Relaxed surfaces of InNi5Te2 (I4/mmm)

Miller indices refer to the conventional cell with roughly a = 3.8 Å, c = 19.7 Å. A slab's termination, or an adsorbate's site, needn't be the most stable one. Unless it was free, the lattice is the bulk crystal's, which may come from another functional.

A (001) slab (2 In, 10 Ni and 4 Te atoms), relaxed in r2SCAN:
16
Lattice="3.7361 0 0 0 3.7361 0 0 0 31.3698" pbc="T T F"
Te 0 0 7.171
Ni 1.868 0 8.798
Ni 0 1.868 8.798
Ni 0 0 10.627
In 1.868 1.868 10.626
Ni 1.868 0 12.452
Ni 0 1.868 12.452
Te 0 0 14.076
Te 1.868 1.868 17.294
Ni 1.868 0 18.918
Ni 0 1.868 18.918
In 0 0 20.744
Ni 1.868 1.868 20.743
Ni 1.868 0 22.572
Ni 0 1.868 22.572
Te 1.868 1.868 24.2

A (112) slab (8 In, 40 Ni and 16 Te atoms), relaxed in r2SCAN:
64
Lattice="5.2837 0 0 0 20.9356 0 0 0 24.5653" pbc="T T F"
Te 0 0.437 6.892
In 2.642 9.963 7.067
Ni 0 10.005 7.341
Te 0 12.507 7.282
Ni 1.427 19.519 7.719
Ni 3.857 19.519 7.719
Ni 1.266 7.99 8.042
Ni 4.017 7.99 8.042
Te 2.642 17.408 8.331
Te 2.642 6 8.581
Ni 1.339 0.666 9.015
Ni 3.945 0.666 9.015
Ni 1.367 11.355 8.964
Ni 3.917 11.355 8.964
In 0 9.317 9.831
Ni 2.642 9.277 9.764
Ni 2.642 19.712 9.847
In 0 19.532 9.87
Ni 1.319 7.091 10.423
Ni 3.965 7.091 10.423
Te 2.642 2.029 10.587
Te 2.642 12.595 10.632
Ni 1.401 17.524 10.558
Ni 3.883 17.524 10.558
Te 0 5.173 11.26
Te 0 15.629 11.252
Ni 1.319 0.13 11.579
Ni 3.964 0.13 11.579
Ni 1.358 10.664 11.563
Ni 3.926 10.664 11.563
Ni 0 8.473 12.225
In 2.642 8.454 12.224
Ni 0 18.927 12.359
In 2.642 18.946 12.36
Ni 1.319 6.332 12.998
Ni 3.964 6.332 12.998
Ni 1.358 16.738 13.028
Ni 3.926 16.738 13.028
Te 0 1.293 13.313
Te 0 11.767 13.344
Te 2.642 4.428 13.983
Ni 1.401 9.87 14.032
Ni 3.883 9.87 14.032
Te 2.642 14.81 13.967
Ni 1.319 20.315 14.157
Ni 3.965 20.315 14.157
Ni 2.642 7.678 14.734
In 0 7.859 14.712
In 0 18.091 14.757
Ni 2.642 18.131 14.823
Ni 1.339 5.786 15.56
Ni 3.945 5.786 15.56
Ni 1.368 16.056 15.631
Ni 3.916 16.056 15.631
Te 2.642 0.476 15.995
Te 2.642 9.978 16.258
Ni 1.267 19.423 16.541
Ni 4.016 19.423 16.541
Ni 1.427 7.864 16.863
Ni 3.856 7.864 16.863
Ni 0 17.411 17.248
Te 0 14.909 17.316
In 2.642 17.454 17.524
Te 0 6.007 17.684

A (215) slab (7 In, 35 Ni and 14 Te atoms, net moment 0.2 μB), relaxed in r2SCAN with the first 21 atoms held:
56
Lattice="8.3542 0 0 -4.1771 10.9565 0 0 0 26.2389" pbc="T T F"
Te -3.342 9.996 11.346
Ni 7.519 0.86 11.498
Ni 5.848 2.867 11.575
Ni 4.177 4.873 11.651
Te 2.506 6.693 11.804
Ni 1.671 1.179 12.271
In 0 3.185 12.347
Ni -1.671 5.191 12.424
Te 1.671 10.633 12.89
Ni 4.177 1.497 13.043
Ni 2.506 3.504 13.119
Ni 0.835 5.51 13.196
Te -0.835 7.33 13.349
Ni 6.683 1.816 13.815
In 5.013 3.822 13.892
Ni 3.342 5.828 13.968
Te 2.506 0.314 14.435
Ni 0.835 2.134 14.588
Ni -0.835 4.141 14.664
Ni 5.848 6.147 14.74
Te 4.177 7.967 14.893
Te 4.456 3.438 7
In 1.838 1.196 7.65
Ni 0.191 3.065 8.059
Ni 4.186 1.508 8.536
Ni 2.59 3.573 8.583
Te 0.869 5.331 8.594
Te 0.35 9.98 8.875
In 6.644 1.821 9.118
Ni 0.174 0.16 9.261
Ni 5.041 3.86 9.358
Ni 2.6 0.193 10.021
Ni 0.891 2.238 10.135
Ni -0.834 4.176 10.081
Te 5.853 6.002 10.217
Ni 2.52 9.917 10.203
Ni 5.008 0.602 10.794
In 3.344 2.561 10.823
Ni 1.667 4.571 10.851
Ni 3.342 2.427 15.38
In 1.639 4.446 15.387
Ni -0.008 6.435 15.459
Te 7.497 1.071 16.047
Ni 4.062 4.752 16.045
Ni 2.374 6.833 16.109
Ni 5.843 2.91 16.202
Ni -1.746 7.846 16.311
Ni 0.005 3.181 16.939
Ni 4.675 6.686 17.054
In -1.6 5.218 17.206
Te 0.556 7.977 17.424
Ni 2.438 3.443 17.578
Te 4.171 1.743 17.676
Ni 0.926 5.53 17.67
Ni 4.695 4.107 18.139
Te 0.732 3.702 19.275

A (211) slab (7 In, 35 Ni and 14 Te atoms, net moment 2.3 μB), relaxed in r2SCAN with the first 21 atoms held:
56
Lattice="8.3542 0 0 2.5063 10.1634 0 0 0 25.8463" pbc="T T F"
Te 4.177 3.782 11.049
Ni 8.354 2.163 11.183
Ni 4.177 0.343 11.333
Ni 2.506 8.687 11.483
Te 6.683 7.068 11.617
Ni 2.506 2.231 12.016
In 6.683 0.412 12.166
Ni 5.013 8.756 12.316
Te 9.19 3.919 12.715
Ni 5.013 2.3 12.848
Ni 0.835 0.481 12.998
Ni 7.519 8.825 13.148
Te 3.342 7.205 13.282
Ni 7.519 2.369 13.681
In 3.342 0.549 13.831
Ni 10.025 8.893 13.981
Te 5.848 4.057 14.38
Ni 1.671 2.437 14.513
Ni 5.848 0.618 14.663
Ni 4.177 8.962 14.813
Te 8.354 7.343 14.947
In 0.19 0.032 7.07
Te 2.792 2.364 7.191
Te 5.392 7.751 7.556
Ni 2.526 0.041 8.028
Ni 6.876 1.639 8.057
Ni 9.374 8.722 8.269
In 4.973 0.141 8.697
Ni 0.925 1.97 8.731
Ni 7.557 7.289 8.793
Ni 3.444 8.479 8.997
Te 7.543 3.631 9.271
Ni 3.369 2.011 9.558
Ni 7.584 0.209 9.778
Te 10.047 6.906 9.767
Ni 5.851 8.592 9.896
Ni 5.843 2.08 10.331
In 1.681 0.281 10.526
Ni 8.369 8.642 10.667
Ni 4.202 2.472 15.337
In 8.316 0.691 15.445
Ni 6.686 9.047 15.693
Ni 6.652 2.545 16.133
Ni 2.407 0.768 16.178
Te 2.578 4.07 16.429
Ni 9.208 9.079 16.462
Te 5.015 7.508 16.74
Ni 0.723 2.605 16.989
Ni 3.269 9.155 17.175
In 5.065 0.731 17.37
Ni 4.791 3.357 17.523
Ni 7.571 0.889 17.946
Ni 2.882 1.98 18.021
Ni 5.483 9.625 17.974
Te 7.161 3.27 18.507
Te 9.907 8.792 18.846

A (310) slab (9 In, 45 Ni and 18 Te atoms), relaxed in r2SCAN:
72
Lattice="11.7257 0 0 5.7736 10.2058 0 0 0 24.9732" pbc="T T F"
Te 5.274 7.292 6.983
Ni 7.53 3.915 7.502
Te 9.092 10.068 7.489
In 10.039 3.33 7.712
Ni 7.318 8.281 7.888
Te 11.031 6.333 8.112
Ni 9.544 1.002 8.508
Ni 6.37 5.731 8.46
Ni 12.275 2.475 8.649
In 5.869 10.204 8.774
Te 5.557 3.387 8.893
Ni 9.592 8.06 8.867
Ni 8.831 5.265 8.985
Ni 3.242 1.915 9.161
Ni 5.209 7.793 9.446
Ni 7.985 2.755 9.517
Ni 11.292 4.556 9.748
Te 7.637 0.328 9.846
Ni 8.22 9.771 9.791
Te 13.644 3.879 10.133
In 7.588 7.186 10.216
Ni 10.582 2.138 10.253
Ni 15.692 9.849 10.611
Ni 6.803 4.693 10.706
Ni 10.093 6.543 10.717
Ni 1.296 1.492 10.819
Te 15.168 7.495 11.114
In 9.301 4.098 11.324
Ni 6.364 9.223 11.343
Te 3.656 0.841 11.502
Ni 8.639 1.592 11.788
Ni 5.66 6.75 11.895
Ni 8.919 8.63 11.926
Ni 11.874 3.492 11.961
In 11.135 1.02 12.485
Te 5.115 4.408 12.519
Ni 8.159 6.122 12.485
Te 11.203 7.837 12.452
Ni 7.399 3.615 13.044
Ni 16.169 8.753 13.009
Ni 10.657 5.495 13.076
Ni 1.905 0.447 13.182
Te 6.888 1.198 13.469
Ni 9.953 3.022 13.627
In 7.017 8.146 13.646
Te 12.875 4.75 13.856
Ni 9.248 0.547 14.152
Ni 6.225 5.702 14.253
Ni 9.515 7.552 14.265
Ni 12.351 2.395 14.36
Ni 5.735 10.107 14.718
In 8.73 5.059 14.754
Te 14.4 8.366 14.838
Te 2.906 1.711 15.125
Ni 8.098 2.474 15.18
Ni 5.026 7.689 15.223
Ni 11.109 4.452 15.525
Ni 8.333 9.489 15.454
Ni 7.303 0.124 15.81
Ni 7.487 6.98 15.986
Ni 6.727 4.185 16.105
Te 10.761 8.858 16.078
In 10.448 2.041 16.197
Ni 15.769 9.77 16.322
Ni 0.999 1.037 16.463
Ni 9.948 6.514 16.51
Te 5.285 5.911 16.857
Ni 9 3.964 17.083
In 6.279 8.914 17.259
Te 7.226 2.177 17.482
Ni 8.787 8.329 17.469
Te 11.044 4.954 17.988

A (312) slab (9 In, 45 Ni and 18 Te atoms), relaxed in r2SCAN:
72
Lattice="10.4678 0 0 -2.667 11.5097 0 0 0 24.5276" pbc="T T F"
Te 7.773 2.014 6.616
Te 1.737 3.169 7.267
In 8.344 8.365 7.324
Ni -0.833 10.515 7.498
Ni -0.492 2.155 7.661
Ni 8.392 0.202 8.105
Ni 7.446 6.165 8.125
Te 4.632 9.601 8.205
Ni -0.391 6.775 8.404
In 9.198 4.421 8.536
Ni 1.543 1.107 8.644
Ni 1.401 5.257 8.63
Ni 7.752 10.413 8.86
Ni 7.746 2.359 9.107
Ni 6.446 8.254 9.122
Te 0.786 11.183 9.18
Te 5.28 6.061 9.262
Ni -0.595 9.064 9.484
Ni 0.808 3.211 9.69
In 9.826 1.101 10.03
Ni 8.469 6.906 10.042
Te 1.337 7.553 10.009
Ni 7.136 4.682 10.218
Ni 5.685 10.439 10.296
Te 5.83 2.634 10.642
Ni 0.098 5.454 10.72
Ni -1.166 11.269 10.777
Ni 9.123 3.357 11.125
In 7.829 9.127 11.132
Ni 7.648 1.181 11.448
Ni 6.362 6.916 11.389
Te 2.034 4.142 11.61
Ni -0.494 7.757 11.83
Te 3.75 10.571 11.8
Ni 0.825 2.013 11.957
In 8.472 5.6 12.263
Ni 7.139 11.355 12.263
Ni 5.652 9.186 12.568
Te 2.727 0.628 12.725
Ni 6.971 3.443 12.695
Te 4.443 7.057 12.916
Ni 0.115 4.284 13.136
Ni -1.171 10.018 13.077
In 9.115 2.072 13.393
Ni 7.822 7.842 13.4
Ni 4.976 11.44 13.748
Ni 6.379 5.745 13.806
Te 0.647 8.566 13.883
Ni 0.792 0.76 14.229
Ni -0.659 6.518 14.307
Te 5.14 3.646 14.517
Ni 8.476 4.294 14.483
In 7.119 10.098 14.495
Ni 5.669 7.988 14.835
Ni 7.072 2.136 15.041
Te 5.691 0.016 15.345
Te 1.197 5.139 15.263
Ni 0.031 2.946 15.403
Ni -1.269 8.841 15.418
Ni 9.193 0.786 15.665
Ni 5.076 5.942 15.895
Ni 4.934 10.092 15.882
In 7.747 6.778 15.989
Ni 6.869 4.425 16.121
Te 1.845 1.598 16.32
Ni -0.969 5.035 16.4
Ni -1.915 10.998 16.42
Ni 6.969 9.044 16.864
Ni 7.31 0.685 17.026
In 8.601 2.835 17.201
Te 4.74 8.03 17.258
Te -1.296 9.186 17.909
